Relaxed surfaces of Ni3Rh2Ga4AgBi (P4/nmm)

Miller indices refer to the conventional cell with roughly a = 4.2 Å, c = 17.6 Å. A slab's termination, or an adsorbate's site, needn't be the most stable one. Unless it was free, the lattice is the bulk crystal's, which may come from another functional.

A (001) slab (2 Ag, 2 Bi, 8 Ga, 6 Ni and 4 Rh atoms), relaxed in r2SCAN:
22
Lattice="4.2359 0 0 0 4.2359 0 0 0 29.4569" pbc="T T F"
Bi 3.177 3.177 7.173
Ag 1.059 1.059 7.484
Ni 3.177 1.059 9.117
Ni 1.059 3.177 9.117
Ga 1.059 1.059 10.346
Ga 3.177 3.177 10.324
Rh 3.177 1.059 11.914
Rh 1.059 3.177 11.914
Ga 1.059 1.059 13.379
Ga 3.177 3.177 13.368
Ni 3.177 1.059 14.728
Ni 1.059 3.177 14.728
Ga 1.059 1.059 16.089
Ga 3.177 3.177 16.078
Rh 3.177 1.059 17.543
Rh 1.059 3.177 17.543
Ga 1.059 1.059 19.133
Ga 3.177 3.177 19.111
Ni 3.177 1.059 20.34
Ni 1.059 3.177 20.34
Ag 3.177 3.177 21.973
Bi 1.059 1.059 22.284
